Relaxed structures: amorphous Ta50Bi35Nb15 oxide

A learned potential made each cell by melting and quenching, and DFT then relaxed it at 0 K.

A cell of the glass, with its volume free (Bi11Nb5O69Ta16), relaxed in r2SCAN+rVV10:
101
Lattice="11.3906 0 0 0 11.3906 0 0 0 11.3906" pbc="T T T"
Ta 0.5 8.669 0.001
O 4.076 8.83 0.061
O 2.999 0.066 0.242
Bi 7.186 1.778 0.218
O 9.411 4.648 0.231
Ta 9.665 10.977 0.152
O 2.361 4.089 0.394
O 4.393 6.196 0.616
O 4.419 2.282 0.843
O 10.938 7.414 0.933
Ta 4.055 4.243 0.965
Bi 0.469 5.416 0.977
O 7.722 6.48 0.985
O 11.326 10.335 0.974
O 8.907 0.901 1.214
O 6.901 3.746 1.232
Ta 7.333 8.276 1.2
O 8.752 9.544 1.342
O 1.937 8.873 1.405
Ta 3.561 7.7 1.539
Ta 8.266 4.788 1.934
O 2.139 6.411 1.944
Nb 3.592 0.845 1.961
O 5.567 8.269 1.982
O 2.002 1.233 2.665
O 9.269 3.229 2.668
O 4.005 4.44 2.835
O 10.042 5.709 2.828
O 4.053 10.636 2.874
Bi 1.03 10.446 3.02
O 7.021 10.761 3.088
O 5.034 1.516 3.218
O 0.877 4.3 3.204
O 7.609 8.174 3.324
O 3.966 7.445 3.462
O 7.484 5.285 3.603
O 10.203 8.511 3.625
Nb 8.832 9.981 3.626
O 10.301 11.156 3.559
Ta 10.623 3.678 3.889
Bi 2.593 5.539 4.021
Ta 5.794 7.95 3.998
Nb 5.599 0.019 4.132
Ta 10.065 6.826 4.428
O 1.714 8.889 4.427
O 11.13 2.35 5.043
O 5.425 9.452 4.978
O 6.949 0.881 5.221
O 9.876 4.779 5.228
O 5.851 6.662 5.348
O 0.325 6.832 5.28
O 8.613 10.062 5.372
O 1.443 0.213 5.663
O 3.022 4.131 5.701
Bi 7.502 5.243 5.748
O 8.743 7.061 5.746
O 4.443 0.448 5.881
O 5.825 3.232 5.918
Bi 10.505 0.144 6.037
Ta 1.322 8.398 6.148
O 11.256 9.534 6.59
O 2.66 7.023 6.713
Ta 2.854 0.265 6.827
Ta 6.674 1.603 6.936
Nb 4.307 3.661 6.926
O 2.828 9.602 6.889
Bi 0.778 3.412 7.047
Bi 4.495 8.106 7.226
O 2.73 2.255 7.343
O 8.339 2.226 7.374
O 4.919 5.194 7.748
O 0.016 1.541 7.751
O 6.64 0.007 7.904
O 0.541 7.504 7.959
O 9.469 11.296 8.074
O 5.221 2.288 8.171
Bi 9.754 8.416 8.312
O 7.467 8.786 8.429
O 1.911 4.744 8.564
O 10.39 3.618 8.724
O 2.963 0.084 8.778
Nb 1.919 6.549 8.835
Ta 9.772 1.565 8.861
O 7.47 4.9 8.992
O 4.825 9.502 8.959
O 3.703 7.117 9.085
O 9.762 6.4 9.341
Ta 6.658 10.144 9.369
Ta 9.156 4.694 9.731
Bi 5.651 5.882 9.761
Bi 3.9 1.881 9.918
O 1.812 9.303 9.988
O 8.466 2.56 10.068
O 5.246 0.166 10.345
O 10.345 9.28 10.285
Ta 3.466 10.15 10.271
O 10.59 0.837 10.41
O 8.056 11.066 10.394
O 4.975 4.057 10.52
O 1.306 6.827 10.627
O 6.719 8.86 10.965

A cell of the glass, with its volume free (Bi11Nb5O69Ta16), relaxed in r2SCAN+rVV10:
101
Lattice="11.4275 0 0 0 11.4275 0 0 0 11.4275" pbc="T T T"
Ta 2.905 0.506 0.005
O 4.266 2.122 0.155
Ta 4.335 7.018 0.53
O 6.314 7.072 0.48
Bi 1.42 8.703 0.479
O 8.241 10.165 0.736
Nb 3.406 3.619 1.088
O 4.528 5.069 1.129
O 10.704 5.327 1.065
O 8.791 2.546 1.152
O 2.142 1.736 1.347
Bi 10.781 1.601 1.501
O 1.77 4.429 1.491
O 8.794 7.737 1.702
O 3.385 10.98 1.721
Ta 8.993 5.882 1.756
O 1.069 6.893 2.139
O 0.127 9.27 2.137
O 4.023 7.729 2.251
Ta 7.851 9.33 2.327
O 5.994 9.559 2.278
O 7.608 4.953 2.594
O 10.897 3.345 2.748
O 3.858 2.809 2.855
Nb 0.497 4.975 2.887
Ta 2.963 1.05 3.102
Ta 4.227 9.399 3.327
O 9.999 5.613 3.435
Ta 0.755 8.159 3.539
O 1.212 0.728 3.578
O 8.622 10.517 3.558
O 2.364 9.102 3.846
O 3.92 5.325 4.022
O 7.711 8.035 4.05
O 4.307 11.269 3.978
O 1.523 3.827 4.062
Bi 8.696 3.748 4.192
Bi 5.755 6.435 4.233
O 10.115 1.236 4.528
O 0.888 6.337 4.469
O 10.523 8.382 4.48
O 7.384 1.651 4.657
O 4.996 8.565 4.707
O 3.06 1.839 5.025
Ta 3.269 3.89 4.972
Ta 8.631 0.276 5.127
Bi 0.631 1.651 5.447
O 7.277 4.895 5.36
Nb 8.895 8.3 5.429
Bi 5.439 1.108 5.681
O 6.982 10.684 5.798
O 5.025 3.404 5.88
O 9.635 10.081 6.123
O 0.777 11.075 6.168
O 9.883 3.666 6.313
O 5.361 6.253 6.322
O 9.361 6.689 6.29
O 2.389 4.587 6.43
Bi 0.64 5.992 6.657
O 0.88 8.229 6.73
O 8.85 0.96 6.981
Ta 6.161 4.68 6.964
O 7.717 8.446 7.067
Ta 11.334 9.765 7.162
O 7.34 3.158 7.565
Ta 9.214 2.655 7.689
Ta 6.877 10.169 7.732
O 5.854 0.459 7.815
O 11.069 1.972 8.243
Ta 8.945 7.028 8.237
O 4.667 4.426 8.266
O 10.056 8.559 8.262
O 7.272 5.753 8.361
O 1.888 6.056 8.575
O 5.587 9.258 8.682
O 10.23 5.826 8.83
O 0.1 10.654 8.821
O 8.045 10.488 9.124
Nb 3.41 5.354 9.356
Bi 5.174 1.961 9.485
O 9.181 3.198 9.588
Ta 0.282 1.074 9.78
O 2.218 1.298 9.762
O 8.073 7.536 9.913
O 4.974 6.406 9.967
O 2.925 3.986 10.446
Ta 6.877 6.018 10.354
Bi 9.654 9.778 10.432
O 4.467 11.391 10.365
O 6.993 1.537 10.519
O 6.389 4.103 10.483
Bi 0.299 5.64 10.561
O 10.137 0.405 10.743
O 11.361 7.726 10.784
Bi 5.867 9.834 10.762
Nb 7.997 3.04 10.99
O 0.115 2.446 11.104
O 2.698 6.504 11.074
O 4.117 8.772 11.225
O 1.27 10.94 11.252
O 8.362 5.212 11.395

A cell of the glass, with its volume free (Bi11Nb5O69Ta16), relaxed in r2SCAN+rVV10:
101
Lattice="11.5854 0 0 0 11.5854 0 0 0 11.5854" pbc="T T T"
Ta 7.961 3.541 0.131
O 2.235 2.193 0.229
Ta 8.695 9.087 0.229
O 3.022 5.036 0.358
O 0.228 6.704 0.417
O 10.247 4.133 0.603
Nb 0.524 2.743 0.663
O 8.657 1.816 0.824
O 9.315 7.299 1.091
O 10.374 9.987 1.068
Nb 9.788 0.33 1.205
O 4.942 7.907 1.195
Bi 4.018 0.247 1.411
O 2.409 7.349 1.797
O 0.901 3.901 1.944
O 7.692 4.062 1.93
O 11.417 1.305 2.024
O 3.209 10.015 2.029
O 8.02 8.999 2.218
O 5.897 0.088 2.424
Bi 0.55 9.073 2.486
O 8.702 11.494 2.629
Ta 3.916 8.355 2.743
O 4.926 4.086 2.863
O 7.118 6.402 2.959
Nb 8.839 7.223 3.041
O 2.648 1.114 3.081
Ta 7.024 10.363 3.189
Bi 2.889 4.788 3.415
O 9.659 5.526 3.373
O 5.495 9.21 3.401
Bi 9.581 3.359 3.538
Ta 6.586 4.614 3.456
O 10.692 7.944 3.499
Ta 0.994 0.996 3.829
O 0.335 10.842 3.787
O 3.844 6.769 4.006
O 2.3 8.763 4.075
O 0.209 2.72 4.316
O 7.629 3.347 4.394
O 1.352 6.002 4.791
O 8.495 7.769 4.835
O 7.489 10.292 4.957
O 6.154 5.269 5.27
O 3.583 4.095 5.41
Bi 10.825 6.253 5.442
Ta 2.446 7.446 5.475
O 10.235 4.049 5.591
O 1.298 1.145 5.768
O 10.069 1.165 5.857
O 6.065 8.311 5.866
Ta 11.432 2.649 6.312
Ta 7.9 8.823 6.334
O 0.963 8.165 6.435
Nb 4.9 4.864 6.536
O 3.575 8.838 6.457
Bi 2.025 10.483 6.704
O 3.648 6.462 6.764
O 1.283 3.687 6.972
O 8.575 10.416 7.147
O 3.923 0.034 7.163
O 9.486 7.779 7.174
Ta 10.029 11.553 7.309
Bi 3.261 2.236 7.422
Ta 5.064 7.918 7.4
O 0.21 6.023 7.462
O 11.291 10.218 7.486
O 5.139 3.348 7.584
O 5.73 6.125 7.88
O 11.475 1.3 8.025
O 7.044 8.35 8.044
O 10.673 3.603 8.086
Bi 11.286 8.02 8.321
Ta 0.777 4.692 8.731
O 6.084 11.275 8.743
O 2.353 10.358 8.801
O 9.183 0.733 8.88
O 4.691 9.005 8.925
O 2.614 3.839 9.002
Bi 7.75 6.56 9.109
Ta 4.15 11.064 9.062
O 3.785 1.335 9.503
Ta 10.47 2.224 9.497
O 10.615 5.741 9.714
O 1.572 6.095 9.756
O 8.81 2.95 9.991
Bi 7.298 0.66 10.101
O 0.324 3.433 10.286
O 6.065 7.098 10.334
O 9.125 8.046 10.289
Bi 3.814 3.319 10.73
O 3.225 7.931 10.837
Nb 5.095 8.52 10.987
O 4.493 10.535 10.999
O 10.905 1.299 11.14
O 8.206 5.396 11.122
O 6.316 2.97 11.182
O 8.781 11.004 11.244
O 6.882 9.355 11.436
Ta 10.15 5.877 11.495
Ta 2.136 6.606 11.584

A cell of the glass, with its volume free (Bi12Nb4O68Ta16), relaxed in r2SCAN+rVV10:
100
Lattice="11.3971 0 0 0 11.3971 0 0 0 11.3971" pbc="T T T"
O 0.571 0.402 -0.001
O 5.733 1.864 0.165
O 9.375 6.908 0.41
Ta 1.566 2.067 0.561
O 5.627 7.139 0.623
O 5.063 10.132 0.567
Bi 3.742 5.912 0.658
O 0.673 7.446 0.706
O 3.118 3.246 1.03
Bi 6.975 0.285 1.121
Bi 9.404 3.6 1.507
O 7.537 5.004 1.567
O 3.187 7.794 1.921
O 8.06 9.534 1.895
O 8.459 1.76 2.01
O 0.119 2.37 1.967
Bi 10.372 9.322 2.101
O 2.192 0.896 2.309
Bi 3.494 9.839 2.504
O 1.88 5.371 2.565
Ta 1.404 7.279 2.583
O 1.191 9.262 2.765
O 4.817 5.419 2.855
O 10.366 0.087 2.957
O 10.853 7.057 2.987
Ta 6.64 5.355 3.216
O 5.453 9.074 3.24
Nb 0.754 1.203 3.402
O 7.55 7.132 3.487
O 6.861 3.507 3.585
Ta 7.234 9.1 3.564
O 7.324 11.215 3.655
Bi 3.042 4.111 3.822
Ta 8.899 0.765 3.941
O 9.033 5.035 3.872
O 9.416 8.781 4.189
O 9.544 2.536 4.393
Ta 9.597 6.771 4.439
O 1.954 7.272 4.435
O 1.265 2.582 4.518
O 3.346 9.898 4.713
O 0.662 11.253 4.822
Ta 8.13 3.63 5.118
O 6.841 5.288 5.258
O 11.075 6.33 5.541
O 7.311 9.36 5.511
O 9.358 0.083 5.609
O 2.692 5.196 5.652
O 7.207 2.126 5.836
Ta 1.962 10.239 5.832
Ta 1.441 6.75 6.192
O 8.641 7.026 6.158
O 4.501 2.868 6.334
O 0.896 8.704 6.334
O 2.312 0.693 6.474
Bi 9.301 9.487 6.465
O 8.795 4.203 6.782
Bi 0.51 1.851 6.862
Nb 7.273 5.972 7.147
Bi 5.736 9.591 7.088
Ta 5.991 2.251 7.352
O 5.559 0.449 7.511
O 2.95 9.907 7.516
Bi 3.768 4.504 7.567
O 6.138 4.455 7.577
O 2.821 7.308 7.579
O 6.161 7.319 7.575
O 1.04 5.479 7.684
O 1.945 2.986 7.994
O 7.694 9.904 8.07
O 7.654 2.409 8.533
O 0.895 0.509 8.618
Bi 3.193 0.606 8.572
O 10.702 3.232 8.581
O 8.263 5.553 8.812
O 10.175 10.605 8.782
Nb 8.903 3.712 8.882
O 4.742 2.667 8.98
Ta 2.753 8.568 8.998
O 4.736 9.337 9.149
Ta 0.979 4.344 9.234
O 9.492 7.999 9.314
O 0.849 8.48 9.452
Ta 8.706 9.758 9.733
O 2.701 4.636 9.926
O 11.201 5.686 9.988
O 2.362 10.301 10.009
Nb 0.421 10.599 9.969
O 7.151 8.6 10.424
O 3.607 7.62 10.453
O 2.907 1.583 10.637
Ta 10.781 7.388 10.647
O 8.799 3.802 10.773
O 8.101 11.195 10.79
Ta 4.445 2.929 10.898
O 0.617 3.248 10.906
Ta 5.334 8.693 10.888
O 5.275 4.621 11.044
Bi 7.47 6.087 11.056
O 10.421 9.545 11.076

A cell of the glass, with its volume free (Bi11Nb5O69Ta16), relaxed in r2SCAN+rVV10:
101
Lattice="11.2898 0 0 0 11.2898 0 0 0 11.2898" pbc="T T T"
O 2.837 7.589 0.245
O 6.065 6.813 0.278
O 8.756 2.962 0.413
Nb 1.33 6.578 0.442
Nb 0.88 0.714 0.455
Bi 3.798 3.682 0.531
Ta 8.991 0.994 0.696
O 2.152 1.918 0.688
O 10.906 7.432 0.937
O 10.389 10.498 0.857
O 4.005 10.726 0.99
O 7.055 1.463 1.116
O 2.15 4.983 1.315
Ta 9.194 6.388 1.535
Bi 6.217 10.535 1.548
O 10.8 1.472 1.729
Ta 7.086 3.348 1.708
O 4.5 5.487 1.82
O 7.493 5.336 2.045
O 7.996 7.862 2.028
O 5.245 8.557 2.119
O 10.25 4.904 2.174
Nb 5.886 6.869 2.251
O 1.181 11.02 2.303
O 8.825 0.287 2.491
O 5.384 3.076 2.478
O 1.552 7.045 2.612
Ta 10.619 11.043 2.931
Ta 2.956 5.771 3.085
O 8.221 3.063 3.197
Bi 3.158 10.432 3.247
O 10.274 9.227 3.302
O 5.33 0.122 3.462
O 7.312 9.829 3.507
O 9.459 6.678 3.724
O 4.392 6.77 3.811
O 3.036 4.057 3.94
O 6.83 7.05 4.02
Bi 9.535 4.424 4.119
Nb 8.262 8.294 4.086
O 2.595 1.014 4.313
Bi 0.318 7.74 4.528
O 11.095 0.567 4.624
Bi 4.873 3.011 4.664
O 6.254 4.569 4.861
O 2.04 6.134 4.907
O 1.75 9.353 4.865
O 0.742 3.236 5.044
Ta 6.134 10.599 5.039
O 4.489 9.605 5.267
Ta 1.245 1.422 5.501
O 7.945 0.017 5.607
O 9.569 8.698 5.56
Bi 5.678 6.365 5.775
O 7.083 8.941 5.788
Nb 1.88 4.568 5.956
O 5.566 0.627 6.337
O 3.94 4.773 6.257
O 7.942 6.275 6.415
O 2.675 2.653 6.682
O 0.294 5.308 6.666
Bi 2.811 9.373 6.686
Ta 8.705 9.988 6.708
O 2.029 0.09 6.832
O 10.18 11.064 7.131
O 1.176 7.81 7.302
O 0.489 1.909 7.523
O 5.371 3.063 7.831
O 2.295 5.232 7.958
Ta 8.398 6.609 8.131
O 8.849 8.501 8.129
Ta 4.112 4.373 8.203
O 5.422 5.782 8.231
O 7.397 10.441 8.18
Bi 6.056 1.087 8.334
Ta 2.485 1.496 8.338
Ta 0.761 6.368 8.406
O 9.111 1.981 8.636
O 10.161 6.076 8.567
O 3.982 0.381 8.725
Ta 10.593 0.883 8.655
O 7.772 4.901 9.029
O 3.105 2.993 9.331
O 7.03 7.383 9.311
O 10.533 10.31 9.439
O 1.272 0.8 9.607
Ta 7.638 9.353 9.784
O 0.722 7.818 9.912
Bi 9.578 3.969 10.007
O 4.268 5.1 10.141
Ta 6.188 5.648 10.143
O 0.963 5.419 10.242
O 5.942 9.523 10.501
O 10.523 1.377 10.654
Bi 3.485 9.525 10.653
O 9.045 8.502 10.786
Ta 10.862 9.137 10.814
O 8.157 11.019 10.769
O 8.92 5.755 11.109
O 1.396 10.09 11.206
O 6.329 4.068 11.256

A cell of the glass, with its volume free (Bi11Nb5O69Ta16), relaxed in r2SCAN+rVV10:
101
Lattice="11.5063 0 0 0 11.5063 0 0 0 11.5063" pbc="T T T"
Ta 6.411 1.978 0.024
O 3.099 6.427 0.113
Bi 3.099 8.617 0.089
Ta 4.261 4.917 0.176
Nb 8.907 0.138 0.432
O 5.487 10.071 0.484
O 7.583 6.736 0.632
O 0.839 10.416 0.612
O 7.09 3.46 0.984
O 4.776 1.261 1.051
O 10.155 7.116 1.213
O 1.34 7.91 1.153
Ta 11.186 8.742 1.253
O 7.273 0.778 1.409
O 1.061 1.795 1.465
O 9.692 1.827 1.525
Ta 11.183 3.117 1.486
O 9.699 10.302 1.483
O 3.234 10.097 1.842
O 4.634 4.806 1.942
Nb 4.81 11.085 1.929
Ta 8.558 6.157 2.034
O 9.564 4.386 2.14
Bi 1.298 0.046 2.642
O 0.646 4.438 2.555
Bi 8.018 2.869 2.764
O 7.285 5.088 3.136
O 3.401 0.706 3.211
O 11.227 9.056 3.167
O 8.567 7.504 3.32
O 5.865 10.658 3.434
O 5.362 2.715 3.765
O 2.578 6.324 3.823
O 11.241 1.011 3.946
O 2.779 3.439 3.992
Bi 5.321 4.878 3.996
Bi 9.333 9.627 4.066
Ta 1.494 4.801 4.289
O 3.917 9.025 4.52
Ta 3.814 1.939 4.627
Bi 1.922 8.15 4.675
O 11.503 3.634 5.057
Bi 9.67 6.01 5.064
O 0.345 6.312 5.195
Ta 5.184 10.16 5.216
O 9.653 8.086 5.547
O 4.61 0.367 5.619
Ta 11.229 1.867 5.601
O 2.04 1.438 5.71
O 6.808 4.155 5.712
O 7.058 9.651 5.656
O 10.596 10.405 5.797
O 9.457 1.87 6.104
O 4.349 2.962 6.225
O 2.174 4.86 6.201
O 2.459 7.678 6.773
O 8.824 5.835 6.94
O 4.922 9.385 7.045
Nb 5.927 3.374 7.07
O 6.409 7.172 7.193
Ta 10.433 9.094 7.152
Ta 1.216 6.022 7.316
O 2.441 10.517 7.277
O 0.219 1.412 7.473
O 0.033 7.668 7.495
Ta 6.914 8.972 7.462
Ta 2.029 0.846 7.602
O 6.878 1.933 7.694
O 11.193 4.93 7.658
O 8.768 8.732 8.018
Nb 3.192 8.941 8.226
Bi 8.822 1.336 8.267
O 5.458 4.732 8.305
O 6.912 10.728 8.366
O 3.218 1.994 8.463
Ta 9.48 5.142 8.546
O 10.996 10.309 8.497
O 9.07 3.369 8.782
O 4.151 7.386 8.827
O 1.824 5.826 9.047
Nb 5.857 6.456 8.953
O 7.805 6.051 9.294
O 1.568 0.31 9.547
O 6.492 8.446 9.474
O 4.268 9.943 9.519
O 1.847 9.037 9.655
O 10.297 6.182 9.95
Ta 6.052 10.427 10.074
O 5.493 0.719 10.194
Ta 0.272 10.585 10.223
Bi 8.732 7.732 10.487
O 7.987 1.539 10.559
Bi 3.181 1.895 10.643
O 10.415 0.321 10.708
O 5.013 3.224 10.82
O 5.528 5.961 10.768
O 10.772 8.942 10.824
O 7.886 10.38 10.94
Bi 0.968 5.65 11.013
O 2.584 3.978 11.161
O 11.288 3.725 11.303
